Relaxed surfaces of Y3Ge6N11 (P4bm)

Miller indices refer to the conventional cell with roughly a = 10.4 Å, c = 5.2 Å. A slab's termination, or an adsorbate's site, needn't be the most stable one. Unless it was free, the lattice is the bulk crystal's, which may come from another functional.

A (110) slab (36 Ge, 66 N and 18 Y atoms), relaxed in r2SCAN with the first 24 atoms held:
120
Lattice="5.1069 0 0 0 14.5111 0 0 0 37.0667" pbc="T T F"
N 3.71 10.883 16.365
N 3.619 8.01 16.814
Ge 0.407 10.883 16.778
N 3.619 13.757 16.814
Ge 2.875 0.923 16.988
Ge 2.875 6.333 16.988
N 1.037 0.919 17.068
N 1.037 6.337 17.068
N 3.71 1.459 18.533
Ge 0.407 1.872 18.533
N 0.69 3.628 18.533
Ge 0.407 5.383 18.533
N 3.71 5.796 18.533
Y 0.041 8.236 18.533
N 0.69 10.883 18.533
Y 0.041 13.531 18.533
N 1.037 0.919 19.999
N 1.037 6.337 19.999
Ge 2.875 0.923 20.079
Ge 2.875 6.333 20.079
N 3.619 8.01 20.253
Ge 0.407 10.883 20.289
N 3.619 13.757 20.253
N 3.71 10.883 20.702
Y 0.303 14.377 8.137
N 3.16 9.645 8.154
N 4.024 12.706 8.241
Y 4.992 10.472 8.328
N 0.991 2.105 8.601
Ge 2.688 2.139 9.102
N 3.543 3.723 9.093
Ge 2.6 5.321 9.126
N 0.863 5.228 9.249
N 3.693 0.736 9.444
N 3.41 6.809 9.402
Ge 0.248 3.564 9.53
Ge 2.729 8.567 9.493
Ge 3.097 13.398 9.629
N 0.891 8.7 9.747
N 1.271 13.447 9.871
Y 5.059 6.657 10.967
N 0.624 3.087 11.24
N 3.659 8.845 11.181
N 3.852 13.093 11.27
Ge 0.359 9.347 11.362
Ge 0.533 12.602 11.378
Y 0.128 0.916 11.548
N 0.831 10.96 11.929
N 0.991 8.156 12.657
Ge 2.827 8.211 12.726
N 3.596 6.52 12.842
Ge 2.935 13.595 12.833
N 1.121 13.698 12.757
N 3.623 0.77 13.043
Ge 0.394 3.633 12.956
N 3.699 3.647 13.402
N 1.037 5.077 13.923
Ge 2.873 5.22 13.888
Ge 2.86 2.116 14
N 1.023 2.172 13.971
Y 0.002 10.855 14.035
N 3.58 9.106 14.135
N 3.648 12.631 14.172
Y 5.085 7.26 14.822
Y 0.02 0.015 14.97
N 3.604 5.403 15.589
N 3.614 1.94 15.672
Y 0.035 3.682 15.837
Ge 2.865 9.322 15.825
N 1.029 9.413 15.836
Ge 2.873 12.431 15.834
N 1.039 12.37 15.863
Y 0.035 3.682 21.23
Ge 2.865 9.322 21.241
N 1.029 9.413 21.231
N 1.039 12.37 21.203
Ge 2.873 12.431 21.232
N 3.614 1.94 21.395
N 3.604 5.403 21.478
Y 0.02 0.015 22.096
Y 5.085 7.26 22.245
N 3.58 9.106 22.931
N 3.648 12.631 22.895
Y 0.002 10.855 23.032
Ge 2.86 2.116 23.067
N 1.023 2.172 23.096
N 1.037 5.077 23.144
Ge 2.873 5.22 23.179
N 3.699 3.647 23.664
N 3.623 0.77 24.024
Ge 0.394 3.633 24.111
N 3.596 6.52 24.225
Ge 2.935 13.595 24.234
Ge 2.827 8.211 24.341
N 1.121 13.698 24.31
N 0.991 8.156 24.409
N 0.831 10.96 25.138
Y 0.128 0.916 25.519
Ge 0.359 9.347 25.705
Ge 0.533 12.602 25.689
N 0.624 3.087 25.827
N 3.852 13.093 25.797
N 3.659 8.845 25.886
Y 5.059 6.657 26.1
N 1.271 13.447 27.196
N 0.891 8.7 27.32
Ge 3.097 13.398 27.437
Ge 0.248 3.564 27.536
N 3.693 0.736 27.622
Ge 2.729 8.567 27.574
N 3.41 6.809 27.665
N 0.863 5.228 27.817
Ge 2.6 5.321 27.94
Ge 2.688 2.139 27.964
N 3.543 3.723 27.973
N 0.991 2.105 28.466
Y 4.992 10.472 28.739
N 4.024 12.706 28.826
N 3.16 9.645 28.912
Y 0.303 14.377 28.93

A (210) slab (36 Ge, 66 N and 18 Y atoms), relaxed in r2SCAN with the first 43 atoms held:
120
Lattice="5.1069 0 0 0 22.9441 0 0 0 28.9285" pbc="T T F"
N 3.619 22.222 12.101
Y 0.041 13.549 12.239
N 3.619 19.331 12.354
Y 0.041 0.837 12.859
N 3.619 6.638 12.964
N 1.037 11.284 13.029
Ge 2.875 20.866 13.049
Y 0.003 4.589 13.076
Ge 2.875 11.255 13.103
N 0.69 16.061 13.076
N 1.037 20.837 13.123
N 3.619 2.54 13.188
Y 0.041 8.34 13.293
N 3.619 12.791 13.799
Y 0.041 18.573 13.913
N 3.619 9.9 14.051
N 1.037 6.35 14.631
Ge 2.875 6.273 14.61
Ge 0.407 15.506 14.741
N 3.71 20.887 14.685
N 1.037 3.034 14.837
Ge 2.875 3.055 14.76
Ge 0.407 21.279 14.815
N 3.619 4.701 15.125
N 3.71 15.375 15.133
Ge 2.875 13.739 15.154
N 1.037 13.814 15.183
N 0.69 0 15.37
Y 0.003 11.472 15.37
N 3.71 7.569 15.608
N 1.037 9.13 15.558
Ge 2.875 9.205 15.587
N 3.619 18.243 15.616
Ge 0.407 1.665 15.926
N 1.037 19.911 15.904
Ge 0.407 7.438 15.999
Ge 2.875 19.889 15.981
N 3.71 2.057 16.056
N 1.037 16.594 16.11
Ge 2.875 16.671 16.131
N 3.619 13.044 16.69
Y 0.041 4.372 16.828
N 3.619 10.153 16.942
N 2.951 5.238 7.656
N 3.82 15.697 8.19
Y 0.406 22.843 8.243
N 0.359 2.225 8.434
Ge 2.589 6.76 8.38
N 1.117 7.824 8.418
N 0.957 20.522 8.393
N 3.919 11.569 8.47
Y 0.588 10.144 8.666
Y 5.029 13.798 8.676
Ge 2.663 20.508 8.729
Y 4.998 17.509 8.789
Y 4.602 4.474 8.866
N 3.552 22.074 9.058
N 3.587 19.166 9.467
Ge 2.952 15.446 9.803
N 3.708 7.045 9.879
Ge 3.036 12.09 9.993
N 1.112 15.527 9.971
Ge 0.381 7.476 10.114
N 1.178 11.989 10.062
Ge 0.373 1.9 10.18
N 3.652 13.842 10.428
N 1.011 0.036 10.489
Ge 2.864 0.013 10.582
N 3.682 1.616 10.623
N 0.546 9.161 10.826
N 3.793 16.771 10.834
Y 0.025 20.62 10.899
N 3.599 4.456 10.977
N 1.05 18.295 10.971
Ge 2.875 18.368 11.021
N 1.076 6.2 11.212
Ge 2.907 6.145 11.34
Ge 0.415 10.824 11.406
Ge 0.474 16.581 11.409
N 3.766 11.326 11.482
Ge 2.846 2.925 11.596
N 1.033 2.72 11.674
Y 0.081 14.718 17.464
N 3.49 20.703 17.51
N 1.061 1.963 17.611
N 0.351 6.51 17.56
Ge 2.865 11.697 17.645
Ge 2.904 2.07 17.689
Y 0.061 22.154 17.725
N 1.038 11.621 17.767
N 3.567 16.304 17.791
Y 5.064 18.318 17.848
N 3.611 3.653 18.298
N 3.664 0.704 18.614
Y 0.079 9.447 18.681
Ge 2.782 20.237 19.186
N 0.935 20.438 19.199
N 3.765 11.578 19.319
N 0.944 16.714 19.257
N 3.354 18.573 19.31
Ge 0.224 6.115 19.382
Ge 2.765 16.828 19.437
Ge 0.423 12.242 19.476
N 0.941 4.463 19.591
N 0.621 13.993 19.565
Y 0.144 2.325 19.783
Ge 2.712 4.165 19.791
N 3.598 5.867 20.129
N 0.965 7.611 20.087
Ge 2.739 0.534 20.194
Ge 2.677 7.406 20.299
N 3.569 8.946 20.273
Ge 0.01 15.541 20.292
N 0.949 0.179 20.394
Ge 2.738 10.516 20.365
N 3.534 21.602 20.423
N 1.027 10.826 20.509
Ge 0.222 21.487 20.492
N 2.596 2.404 20.649
N 3.454 15.787 20.774

A (210) slab (36 Ge, 66 N and 18 Y atoms), relaxed in r2SCAN with the first 50 atoms held:
120
Lattice="5.1069 0 0 0 22.9441 0 0 0 29.2908" pbc="T T F"
Y 0.041 0.837 12.134
N 3.619 6.638 12.239
N 1.037 11.284 12.304
Ge 2.875 20.866 12.324
Y 0.003 4.589 12.351
Ge 2.875 11.255 12.378
N 0.69 16.061 12.351
N 1.037 20.837 12.398
N 3.619 2.54 12.463
Y 0.041 8.34 12.568
N 3.619 12.791 13.073
Y 0.041 18.573 13.188
N 3.619 9.9 13.326
N 1.037 6.35 13.906
Ge 2.875 6.273 13.885
Ge 2.875 3.055 14.035
Ge 0.407 15.506 14.016
N 3.71 20.887 13.96
N 1.037 3.034 14.112
Ge 0.407 21.279 14.09
N 3.619 4.701 14.4
Ge 2.875 13.739 14.429
N 3.71 15.375 14.408
N 1.037 13.814 14.458
N 0.69 0 14.645
Y 0.003 11.472 14.645
N 1.037 9.13 14.833
N 3.71 7.569 14.883
Ge 2.875 9.205 14.862
N 3.619 18.243 14.891
Ge 0.407 1.665 15.201
N 1.037 19.911 15.179
N 3.71 2.057 15.331
Ge 0.407 7.438 15.274
Ge 2.875 19.889 15.256
N 1.037 16.594 15.385
Ge 2.875 16.671 15.406
N 3.619 13.044 15.965
Y 0.041 4.372 16.103
N 3.619 10.153 16.217
Y 0.041 14.604 16.723
N 3.619 20.404 16.828
N 1.037 2.107 16.892
N 0.69 6.883 16.94
Ge 2.875 11.689 16.913
Y 0.003 18.355 16.94
Ge 2.875 2.078 16.967
N 1.037 11.66 16.987
N 3.619 16.306 17.052
Y 0.041 22.107 17.157
N 3.878 15.625 7.546
N 0.837 19.949 7.801
Y 0.158 14.062 8.096
Y 0.111 17.826 8.083
Ge 2.497 20.356 8.077
N 3.486 18.949 8.695
N 3.403 21.744 8.686
N 3.931 6.825 8.994
Ge 0.324 1.633 9.137
Y 0.232 4.514 9.086
Ge 3.032 15.516 9.151
N 1.19 15.594 9.316
Ge 2.932 12.302 9.438
Ge 0.288 7.588 9.628
N 1.091 12.254 9.586
N 3.599 1.616 9.737
N 3.731 13.917 9.879
Ge 2.765 22.919 9.9
Y 5.053 20.723 10.017
N 0.944 0.118 10.054
N 1.221 6.177 10.303
N 3.749 16.726 10.326
Ge 2.87 18.351 10.325
N 3.624 4.462 10.353
N 1.036 18.313 10.374
Ge 3.033 6.193 10.532
N 0.796 9.052 10.453
Ge 0.427 10.822 10.581
N 0.994 3.034 10.712
N 3.719 11.197 10.692
Ge 0.446 16.618 10.694
Ge 2.825 2.873 10.831
N 3.571 22.297 11.449
N 3.64 19.355 11.608
Y 0.13 13.534 11.675
N 3.634 3.572 17.701
N 3.589 0.662 17.819
Y 5.062 9.281 18.011
Ge 0.225 6.292 18.532
N 0.984 20.101 18.512
Ge 2.826 20.13 18.481
N 3.476 6.365 18.563
N 3.711 11.567 18.615
Ge 0.399 12.121 18.69
Ge 2.981 16.8 18.748
N 0.92 4.591 18.781
Ge 2.752 4.698 18.763
N 0.675 13.904 18.814
N 1.162 16.79 18.929
N 3.595 18.527 18.91
Y 0.078 2.27 19.176
N 0.973 22.906 19.318
Ge 2.791 0.147 19.399
N 3.634 21.444 19.536
Ge 0.222 15.388 19.629
N 3.493 8.905 19.74
Ge 2.702 10.463 19.685
N 0.978 10.763 19.761
N 0.865 7.337 19.883
Ge 2.7 7.257 20.002
Ge 0.349 21.291 19.993
N 3.844 16.1 20.276
N 3.318 1.636 20.363
Y 0.103 18.344 20.394
N 3.331 4.546 20.63
Ge 2.462 2.914 21.216
Y 0.309 5.336 21.288
N 3.005 5.83 21.374
N 0.66 20.202 21.357
N 0.763 3.168 21.454

A (301) slab (48 Ge, 88 N and 24 Y atoms), relaxed in r2SCAN with the first 60 atoms held:
160
Lattice="10.2609 0 0 0 18.4394 0 0 0 26.6134" pbc="T T F"
Y 8.389 0.38 11.28
N 4.251 7.705 11.31
N 5.13 13.302 11.506
Ge 9.441 9.692 11.646
N 3.597 10.716 11.619
N 9.445 16.784 11.572
Ge 9.02 6.66 11.738
N 0.816 10.446 11.859
N 6.664 16.665 11.913
Ge 3.006 3.32 11.982
Ge 8.136 15.574 12.041
N 6.01 1.038 12.089
N 7.013 3.941 12.393
N 7.309 6.982 12.39
Ge 4.31 9.202 12.377
Ge 3.889 12.377 12.38
N 2.179 13.102 12.43
Y 3.258 18.048 12.431
Y 5.13 5.634 12.545
N 1.883 16.191 12.458
N 0.879 0.607 12.731
Y 7.003 11.722 12.7
N 0 6.204 12.927
N 1.533 3.617 13.04
N 5.947 9.686 12.993
Ge 5.951 2.594 13.067
Ge 6.372 18.002 13.159
N 4.314 3.348 13.28
N 8.728 9.567 13.334
Ge 2.125 14.662 13.403
Ge 7.255 8.476 13.461
N 9.382 12.379 13.509
Ge 0.82 2.104 13.798
Ge 1.241 5.279 13.801
N 8.378 15.282 13.814
N 8.082 18.324 13.811
N 2.952 6.004 13.851
N 3.248 9.093 13.879
Y 1.872 10.95 13.852
Y 0 16.975 13.966
Y 8.389 4.623 14.121
N 4.251 11.948 14.152
N 5.13 17.546 14.348
N 9.445 2.588 14.414
Ge 9.441 13.935 14.487
N 3.597 14.959 14.461
Ge 9.02 10.904 14.58
N 0.816 14.689 14.701
N 6.664 2.469 14.755
Ge 3.006 7.563 14.824
Ge 8.136 1.378 14.882
N 6.01 5.281 14.93
N 7.013 8.184 15.235
N 7.309 11.226 15.231
Ge 4.31 13.445 15.219
Ge 3.889 16.62 15.222
N 1.883 1.994 15.3
Y 3.258 3.852 15.273
N 2.179 17.345 15.272
Y 5.13 9.877 15.386
Ge 2.159 5.674 7.666
N 9.268 0.7 8.045
N 8.668 6.675 8.028
Ge 1.156 15.208 8.097
Ge 8.21 17.73 8.126
N 10.1 3.622 8.208
Ge 1.068 12.562 8.241
N 3.494 0.668 8.251
N 2.791 15.92 8.302
Y 2.208 2.43 8.374
Y 10.048 8.329 8.467
N 3.654 6.467 8.57
N 8.145 9.484 8.58
N 4.068 3.427 8.66
N 9.597 12.35 8.692
Y 8.465 14.364 8.689
Ge 9.62 5.296 8.756
Ge 9.03 2.312 8.897
N 6.956 12.579 8.854
N 1.002 6.162 9.007
Ge 3.017 17.602 9.049
Ge 3.711 8.16 9.152
Ge 8.105 11.179 9.155
N 5.923 15.1 9.376
N 6.896 18.111 9.42
Y 5.206 1.519 9.526
Ge 4.349 4.951 9.54
N 2.098 8.929 9.502
N 7.341 2.656 9.602
Y 7.188 7.398 9.562
N 2.093 12.122 9.651
N 0.621 14.834 9.893
Y 3.647 14.782 10.088
N 5.953 5.431 10.209
Ge 5.951 16.745 10.196
N 1.545 17.848 10.196
N 5.139 8.331 10.268
Ge 6.408 13.567 10.265
N 9.918 1.857 10.489
N 8.753 5.335 10.457
Ge 2.143 10.507 10.513
N 4.174 17.107 10.508
Ge 7.284 4.2 10.576
N 9.573 8.093 10.748
Ge 0.792 16.344 10.933
Ge 1.16 1.045 10.97
N 2.888 1.778 10.991
Y 1.877 6.757 11.01
N 8.387 11.066 11.008
N 8.103 14.022 11.044
N 3.254 4.923 11.095
Y 10.247 12.708 11.147
N 1.228 7.905 15.218
N 0.861 5.008 15.649
Y 7.159 16.078 15.572
N 5.954 13.99 15.783
Ge 5.883 6.861 15.919
Ge 6.341 3.747 16.039
N 9.948 10.295 16.083
N 4.259 7.681 16.195
N 8.778 13.691 16.201
N 9.437 16.594 16.218
Ge 2.064 0.44 16.269
Ge 7.232 12.744 16.278
Ge 1.16 9.289 16.449
Ge 0.742 6.678 16.537
N 2.703 10.356 16.456
N 8.147 0.947 16.707
Y 0.278 2.968 16.722
Y 1.728 15.209 16.728
N 8.09 4.018 16.821
Y 8.22 9.017 16.917
N 3.4 13.377 16.925
N 4.438 16.379 17.018
Ge 9.47 18.168 16.984
N 9.284 6.929 17.121
N 0.614 0.7 17.38
N 3.503 0.732 17.384
N 5.388 3.019 17.407
Ge 8.083 5.711 17.383
Ge 3.025 11.774 17.55
N 2.408 3.611 17.583
Ge 9.086 15.01 17.578
N 6.523 6.576 17.676
Ge 3.7 2.489 17.847
N 1.454 8.001 17.826
N 6.097 9.368 17.939
N 7.377 15.523 17.861
Ge 4.736 17.957 17.864
N 6.526 12.435 18.017
Y 5.525 14.572 18.048
Y 3.495 8.655 18.168
N 0.406 14.811 18.301
Y 6.996 1.761 18.374
Ge 5.649 11.021 18.515
N 3.883 10.944 18.941
N 5.82 0.182 19.026
Ge 6.27 7.804 19.124
N 9.156 10.136 19.233
N 9.591 10.619 20.113

A (100) slab with CO added as an adsorbate (1 C, 24 Ge, 44 N, 1 O and 12 Y atoms), relaxed in r2SCAN with the first 40 atoms held:
82
Lattice="10.2138 0 0 0 10.2609 0 0 0 24.7876" pbc="T T F"
N 0.937 9.431 6.591
N 6.044 9.431 6.591
Ge 2.633 9.717 6.767
Ge 7.74 9.717 6.767
N 3.53 0.934 6.892
N 8.637 0.934 6.892
Y 0.352 7.443 7.11
Y 5.459 7.443 7.11
N 3.533 3.988 7.204
N 8.64 3.988 7.204
Ge 0.135 3.95 7.557
Ge 5.242 3.95 7.557
N 3.523 8.337 7.659
N 8.63 8.337 7.659
Ge 2.835 2.392 7.784
Ge 7.942 2.392 7.784
N 1.027 2.491 8.139
N 6.134 2.491 8.139
N 0.802 5.464 8.299
N 5.909 5.464 8.299
Y 5.097 0.256 8.534
Y 10.204 0.256 8.534
N 3.619 1.883 9.395
N 8.726 1.883 9.395
Ge 2.875 8.136 9.399
Ge 7.981 8.136 9.399
N 1.037 8.082 9.458
N 6.144 8.082 9.458
Ge 0.407 6.372 9.82
Ge 5.514 6.372 9.82
N 3.71 6.664 10.112
N 8.817 6.664 10.112
Y 0.041 3.258 10.451
Y 5.148 3.258 10.451
N 3.619 9.445 10.461
N 8.726 9.445 10.461
Ge 2.875 0.82 10.703
Ge 7.981 0.82 10.703
N 1.037 0.879 10.757
N 6.144 0.879 10.757
N 1.01 5.995 11.498
N 6.17 5.967 11.469
Ge 2.829 5.95 11.593
Ge 8.019 6.015 11.631
Y 0.093 8.397 11.743
N 3.584 4.316 11.834
Y 5.155 8.343 11.751
N 8.789 4.408 11.963
N 8.859 1.598 12.144
N 3.729 1.532 12.179
Ge 0.437 1.224 12.507
Ge 5.53 1.281 12.526
N 6.169 3.043 12.781
N 8.706 7.258 12.78
N 1.037 2.932 12.914
Ge 2.892 2.988 12.937
Ge 8.035 3.067 12.945
N 3.575 7.031 12.88
Y 5.129 5.365 13.497
Y 10.087 5.508 13.863
N 6.084 7.849 13.938
N 0.789 0.388 14.084
N 5.861 0.593 14.18
N 1.078 7.602 14.26
Ge 7.869 7.658 14.401
N 3.775 3.305 14.542
Ge 2.903 7.581 14.528
Ge 0.137 9.088 14.747
Ge 5.222 9.252 14.695
N 8.318 3.096 14.768
Y 6.021 2.655 15.146
N 3.536 9.159 15.117
N 8.637 9.188 15.059
Y 0.124 2.368 15.209
N 8.366 6.104 15.181
Ge 2.761 4.486 15.454
N 3.707 6.049 15.543
N 1.048 4.349 15.572
N 5.779 4.886 15.758
C 5.049 5.955 16.188
Ge 7.735 4.973 16.418
O 5.412 6.832 16.956

A (100) slab with CO added as an adsorbate (1 C, 24 Ge, 44 N, 1 O and 12 Y atoms), relaxed in r2SCAN with the first 40 atoms held:
82
Lattice="10.2138 0 0 0 10.2609 0 0 0 24.7876" pbc="T T F"
N 0.937 9.431 6.591
N 6.044 9.431 6.591
Ge 2.633 9.717 6.767
Ge 7.74 9.717 6.767
N 3.53 0.934 6.892
N 8.637 0.934 6.892
Y 0.352 7.443 7.11
Y 5.459 7.443 7.11
N 3.533 3.988 7.204
N 8.64 3.988 7.204
Ge 0.135 3.95 7.557
Ge 5.242 3.95 7.557
N 3.523 8.337 7.659
N 8.63 8.337 7.659
Ge 2.835 2.392 7.784
Ge 7.942 2.392 7.784
N 1.027 2.491 8.139
N 6.134 2.491 8.139
N 0.802 5.464 8.299
N 5.909 5.464 8.299
Y 5.097 0.256 8.534
Y 10.204 0.256 8.534
N 3.619 1.883 9.395
N 8.726 1.883 9.395
Ge 2.875 8.136 9.399
Ge 7.981 8.136 9.399
N 1.037 8.082 9.458
N 6.144 8.082 9.458
Ge 0.407 6.372 9.82
Ge 5.514 6.372 9.82
N 3.71 6.664 10.112
N 8.817 6.664 10.112
Y 0.041 3.258 10.451
Y 5.148 3.258 10.451
N 3.619 9.445 10.461
N 8.726 9.445 10.461
Ge 2.875 0.82 10.703
Ge 7.981 0.82 10.703
N 1.037 0.879 10.757
N 6.144 0.879 10.757
N 1.043 5.94 11.499
N 6.136 5.944 11.502
Ge 2.891 6.03 11.653
Ge 7.985 5.98 11.652
Y 0.089 8.357 11.824
Y 5.225 8.411 11.757
N 8.709 4.328 11.996
N 3.634 4.389 11.967
N 3.722 1.57 12.184
N 8.819 1.553 12.158
Ge 0.371 1.154 12.435
Ge 5.512 1.192 12.43
Ge 2.884 3.029 12.934
N 8.641 7.174 12.885
N 3.572 7.253 12.887
N 1.045 2.817 12.986
N 6.149 2.819 13.026
Ge 8.016 2.945 13.026
N 0.658 10.02 13.502
N 5.825 10.05 13.505
Y 10.17 5.242 13.808
Y 5.108 5.272 13.879
N 0.911 7.403 14.338
N 6.098 7.359 14.519
Ge 2.701 7.463 14.514
Ge 7.932 7.382 14.61
N 8.728 2.959 14.746
N 3.507 3.231 14.668
Ge 5.314 8.902 14.736
Ge -0.001 8.914 14.758
Y 0.641 2.135 15.245
Y 5.289 2.091 15.219
N 8.51 5.774 15.24
N 3.57 9.04 15.288
N 3.489 6.041 15.351
N 8.576 8.921 15.379
Ge 7.719 4.266 15.613
Ge 2.6 4.562 15.604
C 3.338 0.079 15.685
N 0.928 4.181 15.811
N 6.016 4.001 15.858
O 2.139 0.423 15.951

A (110) slab (24 Ge, 44 N and 12 Y atoms), relaxed in RPBE with the first 24 atoms held:
80
Lattice="10.4233 0 0 0 14.796 0 0 0 22.698" pbc="T T F"
N 1.07 0.909 9.865
N 6.281 0.909 9.865
N 1.07 6.489 9.865
N 6.281 6.489 9.865
N 3.83 1.382 11.349
N 9.042 1.382 11.349
Ge 0.438 1.9 11.349
Ge 5.65 1.9 11.349
N 0.614 3.699 11.349
N 5.825 3.699 11.349
Ge 0.438 5.498 11.349
Ge 5.65 5.498 11.349
N 3.83 6.016 11.349
N 9.042 6.016 11.349
Y 5.186 8.369 11.349
Y 10.398 8.369 11.349
N 0.614 11.097 11.349
N 5.825 11.097 11.349
Y 5.186 13.825 11.349
Y 10.398 13.825 11.349
N 1.07 0.909 12.833
N 6.281 0.909 12.833
N 1.07 6.489 12.833
N 6.281 6.489 12.833
Y 0.104 0.217 8.076
Y 0.104 7.181 8.076
N 3.014 2.103 8.251
N 3.014 5.295 8.251
N 9.196 1.953 8.388
N 9.196 5.445 8.388
N 0.882 9.495 8.74
N 0.882 12.699 8.74
Y 0.13 3.699 8.822
Y 4.314 3.699 8.768
N 6.078 9.439 9.043
N 3.595 11.097 8.981
N 8.78 11.097 8.976
N 6.078 12.755 9.043
Ge 2.654 9.531 9.057
Ge 7.836 9.496 9.086
Ge 2.654 12.663 9.057
Ge 7.836 12.698 9.086
N 8.887 8.097 9.405
N 8.887 14.097 9.405
Ge 0.187 11.097 9.487
Ge 5.429 11.097 9.52
Ge 2.952 0.985 9.677
Ge 8.12 1.113 9.668
Ge 8.12 6.285 9.668
Ge 2.952 6.413 9.677
N 3.53 8.212 9.779
N 3.53 13.982 9.779
N 8.742 8.212 12.919
N 8.742 13.982 12.919
Ge 8.164 0.985 13.021
Ge 2.909 1.113 13.03
Ge 2.909 6.285 13.03
Ge 8.164 6.413 13.021
Ge 0.217 11.097 13.178
Ge 5.399 11.097 13.211
N 3.675 8.097 13.293
N 3.675 14.097 13.293
Ge 2.625 9.496 13.612
Ge 7.866 9.531 13.641
Ge 2.625 12.698 13.612
Ge 7.866 12.663 13.641
N 0.866 9.439 13.655
N 3.569 11.097 13.722
N 8.807 11.097 13.717
N 0.866 12.755 13.655
Y 5.341 3.699 13.876
Y 9.525 3.699 13.93
N 6.094 9.495 13.958
N 6.094 12.699 13.958
N 3.985 1.953 14.31
N 3.985 5.445 14.31
N 8.226 2.103 14.447
N 8.226 5.295 14.447
Y 5.315 0.217 14.622
Y 5.315 7.181 14.622

A (110) slab with H added as an adsorbate (24 Ge, 1 H, 44 N and 12 Y atoms, net moment 1 μB), relaxed in RPBE with the first 48 atoms held:
81
Lattice="10.4233 0 0 0 14.796 0 0 0 22.698" pbc="T T F"
Y 0.104 0.217 6.826
Y 0.104 7.181 6.826
N 3.014 2.103 7.001
N 3.014 5.295 7.001
N 9.196 1.953 7.138
N 9.196 5.445 7.138
Y 4.314 3.699 7.518
N 0.882 9.495 7.49
N 0.882 12.699 7.49
Y 0.13 3.699 7.572
N 3.595 11.097 7.731
N 8.78 11.097 7.726
N 6.078 9.439 7.793
Ge 2.654 9.531 7.807
Ge 7.836 9.496 7.836
Ge 2.654 12.663 7.807
Ge 7.836 12.698 7.836
N 6.078 12.755 7.793
N 8.887 8.097 8.155
Ge 0.187 11.097 8.237
N 8.887 14.097 8.155
Ge 5.429 11.097 8.27
Ge 2.952 0.985 8.427
Ge 8.12 1.113 8.418
Ge 8.12 6.285 8.418
Ge 2.952 6.413 8.427
N 3.53 8.212 8.529
N 3.53 13.982 8.529
N 1.07 0.909 8.615
N 6.281 0.909 8.615
N 1.07 6.489 8.615
N 6.281 6.489 8.615
N 3.83 1.382 10.099
N 9.042 1.382 10.099
Ge 0.438 1.9 10.099
Ge 5.65 1.9 10.099
N 0.614 3.699 10.099
N 5.825 3.699 10.099
Ge 0.438 5.498 10.099
Ge 5.65 5.498 10.099
N 3.83 6.016 10.099
N 9.042 6.016 10.099
Y 5.186 8.369 10.099
Y 10.398 8.369 10.099
N 0.614 11.097 10.099
N 5.825 11.097 10.099
Y 5.186 13.825 10.099
Y 10.398 13.825 10.099
N 6.271 6.73 11.366
N 6.223 0.816 11.501
N 1.097 1.077 11.616
N 8.7 13.947 11.636
Ge 8.137 0.92 11.715
N 1.126 6.185 11.675
Ge 8.095 6.489 11.683
Ge 2.929 1.097 11.75
Ge 2.994 6.116 11.821
N 8.828 8.202 11.77
Ge 0.212 11.09 11.931
Ge 5.469 11.116 11.956
N 3.669 14.095 12.043
N 3.667 7.997 12.118
N 0.903 9.42 12.339
Ge 2.654 12.646 12.336
Ge 2.662 9.446 12.365
Ge 7.917 9.57 12.405
N 0.899 12.751 12.377
Y 9.516 3.767 12.454
N 3.607 11.06 12.454
N 8.831 11.126 12.49
Y 5.983 3.674 12.588
N 6.138 9.494 12.684
N 6.113 12.703 12.694
Ge 8.013 12.801 12.892
N 8.072 2.274 12.968
N 7.932 5.164 12.963
N 4.243 5.315 12.991
N 4.017 1.897 13.133
Y 5.386 7.144 13.341
Y 5.406 14.793 13.341
H 3.394 2.459 13.724

A (110) slab with H added as an adsorbate (24 Ge, 1 H, 44 N and 12 Y atoms, net moment 1 μB), relaxed in RPBE with the first 48 atoms held:
81
Lattice="10.4233 0 0 0 14.796 0 0 0 22.698" pbc="T T F"
Y 0.104 0.217 6.826
Y 0.104 7.181 6.826
N 3.014 2.103 7.001
N 3.014 5.295 7.001
N 9.196 1.953 7.138
N 9.196 5.445 7.138
Y 4.314 3.699 7.518
N 0.882 9.495 7.49
N 0.882 12.699 7.49
Y 0.13 3.699 7.572
N 3.595 11.097 7.731
N 8.78 11.097 7.726
N 6.078 9.439 7.793
Ge 2.654 9.531 7.807
Ge 7.836 9.496 7.836
Ge 2.654 12.663 7.807
Ge 7.836 12.698 7.836
N 6.078 12.755 7.793
N 8.887 8.097 8.155
Ge 0.187 11.097 8.237
N 8.887 14.097 8.155
Ge 5.429 11.097 8.27
Ge 2.952 0.985 8.427
Ge 8.12 1.113 8.418
Ge 8.12 6.285 8.418
Ge 2.952 6.413 8.427
N 3.53 8.212 8.529
N 3.53 13.982 8.529
N 1.07 0.909 8.615
N 6.281 0.909 8.615
N 1.07 6.489 8.615
N 6.281 6.489 8.615
N 3.83 1.382 10.099
N 9.042 1.382 10.099
Ge 0.438 1.9 10.099
Ge 5.65 1.9 10.099
N 0.614 3.699 10.099
N 5.825 3.699 10.099
Ge 0.438 5.498 10.099
Ge 5.65 5.498 10.099
N 3.83 6.016 10.099
N 9.042 6.016 10.099
Y 5.186 8.369 10.099
Y 10.398 8.369 10.099
N 0.614 11.097 10.099
N 5.825 11.097 10.099
Y 5.186 13.825 10.099
Y 10.398 13.825 10.099
N 6.267 6.775 11.307
N 6.265 0.782 11.459
N 1.242 0.958 11.525
N 8.796 8.335 11.645
Ge 8.128 1.016 11.735
N 1.113 6.219 11.666
Ge 8.077 6.63 11.656
Ge 3.127 1.087 11.833
Ge 2.993 6.179 11.818
N 8.837 14.084 11.787
Ge 0.247 11.101 11.939
Ge 5.499 11.127 11.966
N 3.708 7.998 12.148
N 3.73 14.059 12.052
Ge 2.701 12.626 12.333
H 0.693 0.886 12.387
N 0.93 9.433 12.36
Ge 2.693 9.437 12.393
Ge 7.931 9.667 12.402
N 0.949 12.765 12.359
N 3.643 11.05 12.482
N 8.876 11.198 12.516
Y 9.312 4.093 12.583
N 6.173 12.727 12.641
Y 5.588 3.542 12.67
N 6.171 9.517 12.724
N 8.043 2.411 12.947
Ge 8.05 12.871 12.936
N 4.229 5.334 12.966
N 4.124 1.852 13.159
N 7.859 5.555 13.163
Y 5.536 7.064 13.344
Y 5.458 0.031 13.373
